Relaxed structures from a DFT study of these cases:
- the reaction Hf(Me2amd)* + F* + H(Me2amd)(g) → Hf(Me2amd)2* + HF(g) (Me2amd = N,N'-dimethylacetamidinate) at a top Hf atom (originally bonded to 5 F and 1 O) on amorphous HfO2 with 6.7 F per nm²
- the reaction Hf(Me2amd)2* + 2 F* → Hf vacancy + HfF2(Me2amd)2(g) (Me2amd = N,N'-dimethylacetamidinate) at a top Hf atom (originally bonded to 5 F and 1 O) on amorphous HfO2 with 6.7 F per nm²
- the reaction Hf* + 4 F* → Hf vacancy + HfF4(g) at a top Hf atom (originally bonded to 5 F and 1 O) on amorphous HfO2 with 6.7 F per nm²
- the reaction Hf* + 4 F* + 2 H(Me2amd)(g) → Hf vacancy + HfF2(Me2amd)2(g) + 2 HF(g) (Me2amd = N,N'-dimethylacetamidinate) at a top Hf atom (originally bonded to 5 F and 1 O) on amorphous HfO2 with 6.7 F per nm²
- a top Hf atom (originally bonded to 5 F and 1 O) carrying 1 Me2amd (the surface has 1 F fewer; Me2amd = N,N'-dimethylacetamidinate) on amorphous HfO2 with 6.7 F per nm²
- a top Hf atom (originally bonded to 5 F and 1 O) carrying 2 Me2amd (the surface has 2 F fewer; Me2amd = N,N'-dimethylacetamidinate) on amorphous HfO2 with 6.7 F per nm²

They can include metastable forms and reference structures, such as a clean host or a free molecule. Learned potentials proposed many of the starting structures, and made any amorphous part.

A slab (C8F6H24Hf28N4O55), relaxed in r2SCAN+rVV10 with the first 49 atoms held:
125
Lattice="11.0452 0 0 -0.3012 10.8186 0 0 0 32.5" pbc="T T F"
H 3.936 6.808 6
O 4.147 7.473 6.655
H 0.503 1.544 7.021
H 2.618 3.776 7.005
O 1.034 0.885 7.479
O 1.971 3.436 7.627
H 6.892 8.544 7.691
O 1.544 9.102 7.869
O 9.528 8.735 8.066
Hf 3.057 7.979 8.209
H 4.377 10.627 8.22
O 2.018 6.307 8.3
O 4.565 9.685 8.312
O 6.901 8.257 8.61
Hf -0.088 9.996 8.559
O 10.165 4.413 8.75
Hf 2.333 1.742 8.914
O 4.261 1.958 8.916
Hf 1.026 4.792 8.981
H 6.879 6.044 8.958
O 9.872 0.572 9.287
O 6.962 5.309 9.578
O 7.571 2.533 9.751
Hf 8.725 8.243 9.782
O 1.72 0.124 9.932
Hf 5.617 9.168 10.042
O 1.548 3.061 10.13
Hf 8.717 4.309 10.109
O 3.958 7.954 10.117
Hf 5.618 2.347 10.356
O 9.403 6.454 10.389
O 10.53 9.066 10.431
O 5.564 0.263 10.567
Hf 8.797 1.012 10.78
O 7.66 9.826 10.836
O 0.983 5.385 10.872
O 5.046 4.194 10.951
O 6.887 7.56 10.973
O 9.74 2.813 11.216
Hf 6.206 5.764 11.69
O 1.466 8.172 11.661
Hf 0.733 10.249 11.7
Hf -0.152 6.857 11.828
Hf 0.517 3.438 11.92
O 7.726 4.499 11.956
O 4.279 2.079 12.061
O 6.846 1.814 12.203
Hf 3.387 7.977 12.179
O 5.192 9.052 12.168
O 9.933 0.177 12.265
O 0.977 1.5 12.344
O 4.161 6.145 12.354
O 10.303 5.053 12.611
O 2.779 10.205 12.563
Hf 5.152 0.308 12.657
Hf 7.383 8.721 12.741
Hf 4.033 3.968 12.78
O 9.406 8.093 12.782
O 2.052 4.112 13.209
O 6.777 6.876 13.438
O 6.665 10.447 13.526
Hf 7.362 3.161 13.64
O 5.782 4.396 13.567
O 0.405 9.907 13.699
Hf 10.709 1.061 13.971
O 0.396 6.874 13.974
O -0.072 3.142 14.209
O 8.799 1.776 14.324
O 2.942 8.151 14.259
O 4.427 0.151 14.573
Hf 10.329 5.132 14.581
O 3.833 2.977 14.659
O 8.35 4.718 14.737
Hf 10.128 8.609 14.736
Hf 2.217 10.088 14.729
O 7.944 8.696 14.842
O 1.519 1.198 15.012
O 6.404 1.895 15.103
Hf 1.871 3.214 15.097
Hf 7.861 0.174 15.189
Hf 7.488 6.574 15.241
O 9.577 10.528 15.356
Hf 1.884 6.906 15.525
O 9.476 6.803 15.646
O 0.96 4.98 15.78
O 3.599 5.886 15.766
O 0.923 8.724 15.846
Hf 4.588 1.635 15.957
F 6.274 5.206 16.282
F 6.2 7.563 16.554
F 2.957 10.817 16.634
F 2.807 2.716 16.867
F 6.717 10.704 16.91
Hf 4.708 6.224 17.305
F 5.227 1.925 17.775
N 1.867 7.027 17.798
H 0.209 5.781 17.925
N 3.881 8.066 18.034
H -0.185 7.489 18.139
H 5.696 9.084 18.173
C 0.557 6.714 18.365
C 2.596 7.968 18.393
H 4.3 10.114 18.409
H 8.086 4.825 18.633
H 8.107 6.596 18.59
C 4.706 9.124 18.614
H 2.227 4.276 18.81
N 4.186 4.935 18.91
N 6.228 5.803 18.952
H 2.204 9.928 19.031
C 7.664 5.731 19.089
H 3.364 3.031 19.314
C 3.119 4.092 19.404
C 5.436 4.852 19.414
H 0.607 6.577 19.449
C 2.044 8.915 19.409
H 0.983 8.772 19.58
H 5.862 2.818 19.748
H 4.801 8.996 19.698
H 7.99 5.766 20.134
C 5.847 3.747 20.326
H 2.581 8.836 20.356
H 2.888 4.322 20.451
H 6.829 3.922 20.757
H 5.117 3.623 21.126

A slab (C8F6H24Hf28N4O55), relaxed in r2SCAN+rVV10 with the first 49 atoms held:
125
Lattice="11.0452 0 0 -0.3012 10.8186 0 0 0 32.5" pbc="T T F"
H 3.936 6.808 6
O 4.147 7.473 6.655
H 0.503 1.544 7.021
H 2.618 3.776 7.005
O 1.034 0.885 7.479
O 1.971 3.436 7.627
H 6.892 8.544 7.691
O 1.544 9.102 7.869
O 9.528 8.735 8.066
Hf 3.057 7.979 8.209
H 4.377 10.627 8.22
O 2.018 6.307 8.3
O 4.565 9.685 8.312
O 6.901 8.257 8.61
Hf -0.088 9.996 8.559
O 10.165 4.413 8.75
Hf 2.333 1.742 8.914
O 4.261 1.958 8.916
Hf 1.026 4.792 8.981
H 6.879 6.044 8.958
O 9.872 0.572 9.287
O 6.962 5.309 9.578
O 7.571 2.533 9.751
Hf 8.725 8.243 9.782
O 1.72 0.124 9.932
Hf 5.617 9.168 10.042
O 1.548 3.061 10.13
Hf 8.717 4.309 10.109
O 3.958 7.954 10.117
Hf 5.618 2.347 10.356
O 9.403 6.454 10.389
O 10.53 9.066 10.431
O 5.564 0.263 10.567
Hf 8.797 1.012 10.78
O 7.66 9.826 10.836
O 0.983 5.385 10.872
O 5.046 4.194 10.951
O 6.887 7.56 10.973
O 9.74 2.813 11.216
Hf 6.206 5.764 11.69
O 1.466 8.172 11.661
Hf 0.733 10.249 11.7
Hf -0.152 6.857 11.828
Hf 0.517 3.438 11.92
O 7.726 4.499 11.956
O 4.279 2.079 12.061
O 6.846 1.814 12.203
Hf 3.387 7.977 12.179
O 5.192 9.052 12.168
O 9.979 0.189 12.255
O 4.179 6.14 12.347
O 1.021 1.492 12.367
O 10.277 5.042 12.588
O 2.785 10.209 12.583
Hf 5.161 0.317 12.666
Hf 4.048 3.971 12.808
O 9.406 8.103 12.8
Hf 7.371 8.686 12.763
O 2.056 4.103 13.159
O 6.755 6.889 13.478
O 6.662 10.447 13.535
Hf 7.44 3.19 13.591
O 5.802 4.336 13.589
O 0.415 9.896 13.696
O 0.426 6.866 13.928
Hf 10.779 1.068 13.996
O -0.047 3.139 14.183
O 2.964 8.11 14.202
O 8.857 1.749 14.278
O 3.806 2.805 14.645
Hf 10.255 5.149 14.569
Hf 2.204 10.063 14.646
O 4.393 0.122 14.672
Hf 10.137 8.6 14.748
O 8.28 4.722 14.869
O 7.923 8.73 14.87
O 6.537 1.9 15.013
O 1.588 1.18 15.115
Hf 1.875 3.351 15.079
Hf 7.904 0.173 15.165
O 3.218 5.235 15.339
Hf 7.492 6.625 15.387
Hf 1.922 6.813 15.444
O 9.612 10.522 15.375
O 9.526 6.826 15.568
H 4.961 8.577 15.618
O 0.749 4.992 15.803
Hf 4.806 1.696 15.9
O 1.008 8.696 15.852
F 5.79 5.732 16.189
C 4.687 8.543 16.674
F 6.752 0.109 16.79
N 3.719 7.484 16.858
F 2.636 3.376 17.004
H 4.288 9.519 16.957
F 5.197 3.396 17.099
Hf 4.024 5.137 17.209
F 7.479 7.319 17.213
H 5.59 8.367 17.256
F 3.915 0.716 17.364
N 2.101 6.381 17.759
C 2.852 7.492 17.865
H 0.586 5.132 18.383
H 2.318 9.459 18.392
H 0.239 6.848 18.635
C 1.02 6.083 18.681
C 2.718 8.563 18.878
H 6.075 7.746 19.038
N 4.993 5.961 19.082
N 3.583 4.269 19.227
H 2.097 2.829 19.265
H 3.7 8.827 19.272
H 3.703 2.172 19.517
C 5.991 6.849 19.641
C 3.055 3.028 19.742
H 1.388 5.994 19.706
H 6.992 6.403 19.657
H 2.055 8.271 19.688
C 4.56 4.931 19.816
H 5.73 7.147 20.663
H 2.891 3.074 20.823
C 5.157 4.572 21.144
H 6.239 4.699 21.119
H 4.925 3.548 21.421
H 4.773 5.236 21.923

A slab (C8F6H24Hf28N4O55), relaxed in r2SCAN+rVV10 with the first 49 atoms held:
125
Lattice="11.0452 0 0 -0.3012 10.8186 0 0 0 32.5" pbc="T T F"
H 3.936 6.808 6
O 4.147 7.473 6.655
H 0.503 1.544 7.021
H 2.618 3.776 7.005
O 1.034 0.885 7.479
O 1.971 3.436 7.627
H 6.892 8.544 7.691
O 1.544 9.102 7.869
O 9.528 8.735 8.066
Hf 3.057 7.979 8.209
H 4.377 10.627 8.22
O 2.018 6.307 8.3
O 4.565 9.685 8.312
O 6.901 8.257 8.61
Hf -0.088 9.996 8.559
O 10.165 4.413 8.75
Hf 2.333 1.742 8.914
O 4.261 1.958 8.916
Hf 1.026 4.792 8.981
H 6.879 6.044 8.958
O 9.872 0.572 9.287
O 6.962 5.309 9.578
O 7.571 2.533 9.751
Hf 8.725 8.243 9.782
O 1.72 0.124 9.932
Hf 5.617 9.168 10.042
O 1.548 3.061 10.13
Hf 8.717 4.309 10.109
O 3.958 7.954 10.117
Hf 5.618 2.347 10.356
O 9.403 6.454 10.389
O 10.53 9.066 10.431
O 5.564 0.263 10.567
Hf 8.797 1.012 10.78
O 7.66 9.826 10.836
O 0.983 5.385 10.872
O 5.046 4.194 10.951
O 6.887 7.56 10.973
O 9.74 2.813 11.216
Hf 6.206 5.764 11.69
O 1.466 8.172 11.661
Hf 0.733 10.249 11.7
Hf -0.152 6.857 11.828
Hf 0.517 3.438 11.92
O 7.726 4.499 11.956
O 4.279 2.079 12.061
O 6.846 1.814 12.203
Hf 3.387 7.977 12.179
O 5.192 9.052 12.168
O 9.932 0.178 12.265
O 0.977 1.5 12.344
O 4.16 6.144 12.354
O 10.303 5.053 12.611
O 2.779 10.205 12.562
Hf 5.152 0.308 12.657
Hf 7.383 8.721 12.741
Hf 4.033 3.968 12.781
O 9.406 8.093 12.781
O 2.052 4.112 13.209
O 6.777 6.876 13.439
O 6.666 10.447 13.526
Hf 7.362 3.161 13.64
O 5.782 4.396 13.566
O 0.404 9.908 13.699
Hf 10.708 1.061 13.972
O 0.396 6.874 13.973
O -0.072 3.142 14.21
O 8.798 1.776 14.325
O 2.942 8.152 14.259
O 4.426 0.153 14.571
Hf 10.33 5.133 14.582
O 3.833 2.98 14.661
O 8.351 4.718 14.736
Hf 10.128 8.609 14.736
Hf 2.217 10.089 14.728
O 7.944 8.695 14.842
O 1.519 1.197 15.011
O 6.403 1.896 15.103
Hf 1.871 3.213 15.097
Hf 7.86 0.173 15.19
Hf 7.488 6.573 15.241
O 9.577 10.527 15.356
Hf 1.885 6.906 15.525
O 9.476 6.803 15.646
O 0.962 4.981 15.78
O 3.602 5.892 15.766
O 0.922 8.724 15.845
Hf 4.588 1.635 15.957
F 6.274 5.204 16.28
F 6.208 7.559 16.563
F 2.959 10.815 16.633
F 2.806 2.714 16.867
F 6.706 10.698 16.905
Hf 4.711 6.221 17.307
F 5.225 1.922 17.776
N 1.873 7.033 17.796
H 0.22 5.783 17.94
N 3.89 8.064 18.044
H -0.184 7.493 18.116
H 5.724 9.039 18.235
C 0.562 6.727 18.362
C 2.602 7.975 18.39
H 4.347 10.112 18.371
H 8.082 4.803 18.646
H 8.108 6.574 18.616
C 4.716 9.119 18.628
H 2.213 4.286 18.801
N 4.176 4.929 18.907
N 6.225 5.783 18.955
C 7.659 5.706 19.104
H 2.297 9.938 19.083
H 3.337 3.033 19.316
C 3.101 4.096 19.4
C 5.424 4.839 19.416
H 0.605 6.614 19.449
C 2.044 8.925 19.401
H 0.966 8.846 19.489
H 4.757 9.026 19.718
H 5.841 2.805 19.759
H 7.974 5.733 20.153
C 5.824 3.735 20.334
H 2.868 4.333 20.445
H 2.5 8.768 20.381
H 6.804 3.908 20.772
H 5.088 3.615 21.13

A slab (C8F6H24Hf28N4O55), relaxed in r2SCAN+rVV10 with the first 49 atoms held:
125
Lattice="11.0452 0 0 -0.3012 10.8186 0 0 0 32.5" pbc="T T F"
H 3.936 6.808 6
O 4.147 7.473 6.655
H 0.503 1.544 7.021
H 2.618 3.776 7.005
O 1.034 0.885 7.479
O 1.971 3.436 7.627
H 6.892 8.544 7.691
O 1.544 9.102 7.869
O 9.528 8.735 8.066
Hf 3.057 7.979 8.209
H 4.377 10.627 8.22
O 2.018 6.307 8.3
O 4.565 9.685 8.312
O 6.901 8.257 8.61
Hf -0.088 9.996 8.559
O 10.165 4.413 8.75
Hf 2.333 1.742 8.914
O 4.261 1.958 8.916
Hf 1.026 4.792 8.981
H 6.879 6.044 8.958
O 9.872 0.572 9.287
O 6.962 5.309 9.578
O 7.571 2.533 9.751
Hf 8.725 8.243 9.782
O 1.72 0.124 9.932
Hf 5.617 9.168 10.042
O 1.548 3.061 10.13
Hf 8.717 4.309 10.109
O 3.958 7.954 10.117
Hf 5.618 2.347 10.356
O 9.403 6.454 10.389
O 10.53 9.066 10.431
O 5.564 0.263 10.567
Hf 8.797 1.012 10.78
O 7.66 9.826 10.836
O 0.983 5.385 10.872
O 5.046 4.194 10.951
O 6.887 7.56 10.973
O 9.74 2.813 11.216
Hf 6.206 5.764 11.69
O 1.466 8.172 11.661
Hf 0.733 10.249 11.7
Hf -0.152 6.857 11.828
Hf 0.517 3.438 11.92
O 7.726 4.499 11.956
O 4.279 2.079 12.061
O 6.846 1.814 12.203
Hf 3.387 7.977 12.179
O 5.192 9.052 12.168
O 9.979 0.189 12.255
O 4.179 6.14 12.346
O 1.022 1.493 12.367
O 10.277 5.042 12.588
O 2.785 10.208 12.583
Hf 5.162 0.318 12.667
Hf 4.048 3.97 12.809
O 9.406 8.103 12.801
Hf 7.371 8.686 12.763
O 2.057 4.104 13.159
O 6.755 6.889 13.479
O 6.663 10.448 13.534
Hf 7.441 3.19 13.591
O 5.802 4.336 13.59
O 0.415 9.895 13.697
O 0.425 6.866 13.928
Hf 10.779 1.067 13.996
O -0.047 3.139 14.181
O 2.962 8.109 14.202
O 8.857 1.749 14.278
O 3.805 2.804 14.646
Hf 10.255 5.15 14.569
Hf 2.205 10.062 14.646
O 4.393 0.121 14.671
Hf 10.138 8.6 14.749
O 8.28 4.723 14.869
O 7.922 8.73 14.87
O 6.538 1.9 15.01
O 1.587 1.181 15.116
Hf 1.875 3.351 15.078
Hf 7.903 0.174 15.164
O 3.22 5.235 15.34
Hf 7.492 6.626 15.388
Hf 1.922 6.81 15.445
O 9.611 10.522 15.376
O 9.525 6.826 15.569
H 4.958 8.569 15.611
O 0.749 4.992 15.802
Hf 4.807 1.694 15.9
O 1.008 8.694 15.853
F 5.789 5.735 16.192
C 4.675 8.549 16.665
F 6.742 0.111 16.785
N 3.714 7.484 16.856
H 4.263 9.525 16.928
F 2.635 3.382 17.002
F 5.203 3.397 17.092
Hf 4.027 5.134 17.21
F 7.476 7.324 17.214
H 5.573 8.393 17.259
F 3.91 0.722 17.365
N 2.106 6.372 17.763
C 2.852 7.486 17.866
H 0.593 5.121 18.392
H 2.149 9.385 18.421
H 0.244 6.838 18.64
C 1.026 6.074 18.686
C 2.703 8.558 18.877
H 6.139 7.706 18.961
H 2.349 2.611 19.111
N 4.968 5.983 19.088
N 3.607 4.25 19.231
H 3.678 8.946 19.168
H 1.395 5.988 19.712
C 5.924 6.908 19.66
H 3.904 2.234 19.83
C 3.121 2.999 19.77
C 4.535 4.965 19.837
H 2.157 8.209 19.751
H 6.886 6.432 19.881
H 5.545 7.353 20.589
H 2.684 3.131 20.766
H 6.171 4.533 21.134
C 5.09 4.672 21.197
H 4.644 3.784 21.634
H 4.921 5.521 21.863

A slab (C8F6H24Hf28N4O55), relaxed in r2SCAN+rVV10 with the first 49 atoms held:
125
Lattice="11.0452 0 0 -0.3012 10.8186 0 0 0 32.5" pbc="T T F"
H 3.936 6.808 6
O 4.147 7.473 6.655
H 0.503 1.544 7.021
H 2.618 3.776 7.005
O 1.034 0.885 7.479
O 1.971 3.436 7.627
H 6.892 8.544 7.691
O 1.544 9.102 7.869
O 9.528 8.735 8.066
Hf 3.057 7.979 8.209
H 4.377 10.627 8.22
O 2.018 6.307 8.3
O 4.565 9.685 8.312
O 6.901 8.257 8.61
Hf -0.088 9.996 8.559
O 10.165 4.413 8.75
Hf 2.333 1.742 8.914
O 4.261 1.958 8.916
Hf 1.026 4.792 8.981
H 6.879 6.044 8.958
O 9.872 0.572 9.287
O 6.962 5.309 9.578
O 7.571 2.533 9.751
Hf 8.725 8.243 9.782
O 1.72 0.124 9.932
Hf 5.617 9.168 10.042
O 1.548 3.061 10.13
Hf 8.717 4.309 10.109
O 3.958 7.954 10.117
Hf 5.618 2.347 10.356
O 9.403 6.454 10.389
O 10.53 9.066 10.431
O 5.564 0.263 10.567
Hf 8.797 1.012 10.78
O 7.66 9.826 10.836
O 0.983 5.385 10.872
O 5.046 4.194 10.951
O 6.887 7.56 10.973
O 9.74 2.813 11.216
Hf 6.206 5.764 11.69
O 1.466 8.172 11.661
Hf 0.733 10.249 11.7
Hf -0.152 6.857 11.828
Hf 0.517 3.438 11.92
O 7.726 4.499 11.956
O 4.279 2.079 12.061
O 6.846 1.814 12.203
Hf 3.387 7.977 12.179
O 5.192 9.052 12.168
O 9.96 0.177 12.245
O 1.014 1.486 12.35
O 4.186 6.151 12.356
O 10.293 5.049 12.587
O 2.812 10.206 12.592
Hf 5.125 0.316 12.7
Hf 7.376 8.722 12.745
Hf 4.021 3.985 12.784
O 9.405 8.106 12.792
O 2.04 4.143 13.176
O 6.846 6.854 13.389
Hf 7.413 3.182 13.601
O 5.786 4.37 13.62
O 6.608 10.43 13.594
O 0.412 9.889 13.67
Hf 10.742 1.058 13.967
O 0.402 6.871 13.964
O -0.057 3.125 14.156
O 2.955 8.118 14.237
O 8.828 1.764 14.282
O 3.777 2.924 14.562
Hf 10.327 5.139 14.563
Hf 2.207 10.043 14.65
O 8.341 4.742 14.715
Hf 10.162 8.597 14.749
O 4.322 0.261 14.759
O 7.942 8.685 14.879
O 1.524 1.147 15.073
Hf 1.87 3.228 15.088
Hf 7.906 0.182 15.209
O 6.526 1.92 15.164
Hf 7.541 6.61 15.224
O 9.603 10.518 15.333
O 3.411 5.492 15.613
Hf 1.899 6.833 15.56
O 9.523 6.814 15.651
O 0.867 4.919 15.771
O 0.952 8.757 15.822
F 5.662 7.31 15.856
Hf 4.738 1.895 15.984
H 4.521 9.132 16.399
F 6.872 5.535 16.848
F 2.754 2.73 16.865
F 5.149 3.761 16.918
Hf 4.734 5.811 17.019
F 6.953 10.712 17.008
N 3.275 7.676 17.238
C 3.856 9.013 17.249
H 3.066 9.781 17.211
F 4.624 0.961 17.678
N 1.376 6.664 17.756
H 10.854 5.357 18.056
H 4.435 9.236 18.147
C 2.301 7.463 18.184
H 6.849 8.482 18.453
C 0.271 6.205 18.558
H 10.555 6.986 18.673
N 5.574 6.898 18.844
H 2.512 3.925 19.01
N 4.061 5.297 19.003
C 6.702 7.716 19.216
H 7.63 7.134 19.295
H 1.949 9.179 19.373
C 2.32 8.157 19.502
C 3.368 4.193 19.626
H 0.591 5.882 19.553
C 5.009 6.01 19.636
H 3.997 3.297 19.7
H 3.34 8.226 19.881
H 1.681 7.654 20.224
H 6.548 8.241 20.165
H 3.007 4.45 20.628
C 5.363 5.768 21.07
H 5.603 4.714 21.221
H 6.208 6.375 21.384
H 4.507 5.995 21.71
